Computed properties of KRb2BP2 (I4/mmm)

This crystal was modelled from KNa2BP2 (I4/mmm; itself a constructed crystal) by replacing Na by Rb.

How was it computed?
PBEsol: plane-wave DFT (VASP), gave the structure
HSE06: hybrid DFT (Quantum ESPRESSO), at the PBEsol geometry
PET-OMat-S: machine-learned potential, relaxed for itself
r2SCAN: meta-GGA DFT (VASP), relaxed for itself

Computing times, on virtual CPUs of a shared Intel Xeon server
Method | k-points | One run
PBEsol (VASP) | 6×6×6 | not given
r2SCAN (VASP) | 6×6×6 | not given
TASK (GPAW) | 6×6×6 | 12 min on 2 CPUs
HSE06 (Quantum ESPRESSO) | 3×3×3 | not given
r2SCANh (VASP) | 4×4×4 | not given
PET-OMat-S | n/a | under 1 s on 1 CPU
One run is the wall time to compute the 6-atom cell from scratch, at fixed geometry with those k-points, plus any analysis of its bands, orbitals and charges, which differs between methods. Semilocal runs correct the energies, forces and stresses of r2SCANh (VASP) for a coarse k-mesh, and a single run's time leaves them out.

A machine-learned potential finds that this structure, once disturbed, distorts and gains at least 129 meV per atom. The formation energy's elemental references include orthorhombic P.

What does the calculation predict?
Property | PBEsol | HSE06 | PET-OMat-S | r2SCAN
Band gap (eV) | 1.16 | 1.84 | n/a | 1.54
Formation energy (eV/atom) | −0.204 | n/a | −0.259 | −0.378
Volume per atom (Å³) | 34.64 | n/a | 36.83 | 35.59
Harmonic-mean electron mass (m_e) | 0.441 | n/a | n/a | 0.492
Highest TO phonon at Γ (cm⁻¹) | 1120 | n/a | 1097 | 1146

In PBEsol the gap is direct; the valence edge is mainly P p; the conduction edge is mainly P s and Rb s. TASK in the program GPAW disagrees on the band gap, giving 3.28 eV.

What is known of its stability?
At 0 K, PBEsol finds it unstable against strain.

Where are the atoms?
The crystal is tetragonal (I4/mmm). Its primitive cell in extended XYZ format, in Å:
6
Lattice="-5.2508 0 0 0 5.2508 0 2.6254 -2.6254 -7.5393" pbc="T T T"
B -2.625 2.625 0
Rb -2.625 0 -3.77
Rb 0 2.625 -3.77
P -2.625 2.625 -1.777
P 0 0 -5.763
K 0 0 0